Relaxed crystal structures

NiFeGaO4 (Imma), relaxed in r2SCAN+U:
{"group": "Imma", "cell": {"a": 5.858, "b": 5.9, "c": 8.32}, "sites": [["Ni", "4c", 0.25, 0.25, 0.25], ["Fe", "4e", 0, 0.25, 0.6309], ["Ga", "4a", 0, 0, 0], ["O", "8h", 0, 0.009, 0.2369], ["O", "8i", 0.231, 0.25, 0.0034]]}

ZnNiRhO4 (Imma), relaxed in r2SCAN+U:
{"group": "Imma", "cell": {"a": 5.839, "b": 6.01, "c": 8.473}, "sites": [["Ni", "4c", 0.25, 0.25, 0.25], ["Zn", "4e", 0, 0.25, 0.638], ["Rh", "4a", 0, 0, 0], ["O", "8h", 0, 0.0216, 0.2332], ["O", "8i", 0.2309, 0.25, 0.003]]}

ZnNiRuO4 (Imma), relaxed in r2SCAN+U:
{"group": "Imma", "cell": {"a": 5.92, "b": 6.108, "c": 8.361}, "sites": [["Ni", "4c", 0.25, 0.25, 0.25], ["Zn", "4e", 0, 0.25, 0.6355], ["Ru", "4a", 0, 0, 0], ["O", "8h", 0, 0.0187, 0.2336], ["O", "8i", 0.2268, 0.25, -0.0001]]}

LiNiRhO4 (Imma), relaxed in r2SCAN+U:
{"group": "Imma", "cell": {"a": 5.725, "b": 5.991, "c": 8.427}, "sites": [["Ni", "4c", 0.25, 0.25, 0.25], ["Li", "4e", 0, 0.25, 0.6358], ["Rh", "4a", 0, 0, 0], ["O", "8h", 0, 0.0331, 0.2333], ["O", "8i", 0.2258, 0.25, 0.001]]}

CdNiRhO4 (Imma), relaxed in r2SCAN+U:
{"group": "Imma", "cell": {"a": 6.032, "b": 6.2, "c": 8.8}, "sites": [["Ni", "4c", 0.25, 0.25, 0.25], ["Cd", "4e", 0, 0.25, 0.639], ["Rh", "4a", 0, 0, 0], ["O", "8h", 0, 0.0369, 0.2241], ["O", "8i", 0.2155, 0.25, 0.0101]]}

MgNiRuO4 (Imma), relaxed in r2SCAN+U:
{"group": "Imma", "cell": {"a": 5.959, "b": 6.14, "c": 8.347}, "sites": [["Ni", "4c", 0.25, 0.25, 0.25], ["Mg", "4e", 0, 0.25, 0.6343], ["Ru", "4a", 0, 0, 0], ["O", "8h", 0, 0.0192, 0.2335], ["O", "8i", 0.2255, 0.25, -0.0008]]}

NiCoRuO4 (Imma), relaxed in r2SCAN+U:
{"group": "Imma", "cell": {"a": 5.944, "b": 6.113, "c": 8.35}, "sites": [["Ni", "4c", 0.25, 0.25, 0.25], ["Co", "4e", 0, 0.25, 0.6336], ["Ru", "4a", 0, 0, 0], ["O", "8h", 0, 0.0189, 0.2333], ["O", "8i", 0.2258, 0.25, -0.0004]]}

NiMnRuO4 (Imma), relaxed in r2SCAN+U:
{"group": "Imma", "cell": {"a": 6.029, "b": 6.181, "c": 8.432}, "sites": [["Ni", "4c", 0.25, 0.25, 0.25], ["Mn", "4e", 0, 0.25, 0.634], ["Ru", "4a", 0, 0, 0], ["O", "8h", 0, 0.0234, 0.2313], ["O", "8i", 0.2206, 0.25, 0.0015]]}

ZnNiRuO4 (P4122), relaxed in r2SCAN+U:
{"group": "P4_122", "cell": {"a": 5.974, "c": 8.369}, "sites": [["Ni", "4a", 0, 0.2551, 0], ["Ru", "4b", 0.5, 0.2628, 0], ["Zn", "4c", 0.2334, 0.2334, 0.375], ["O", "8d", -0.0349, 0.7395, 0.2576], ["O", "8d", 0.5044, 0.2535, 0.243]]}

ZnNiRuO4 (Imm2), relaxed in r2SCAN+U:
{"group": "Imm2", "cell": {"a": 5.962, "b": 5.801, "c": 8.648}, "sites": [["Ru", "4d", 0, 0.237, 0], ["Ni", "4c", 0.2535, 0, 0.2527], ["Zn", "2a", 0, 0, 0.6294], ["Zn", "2b", 0, 0.5, 0.3595], ["O", "4d", 0, 0.2294, 0.2278], ["O", "4d", 0, 0.2607, 0.7729], ["O", "4c", 0.249, 0, 0.0084], ["O", "4c", 0.2711, 0, 0.4953]]}
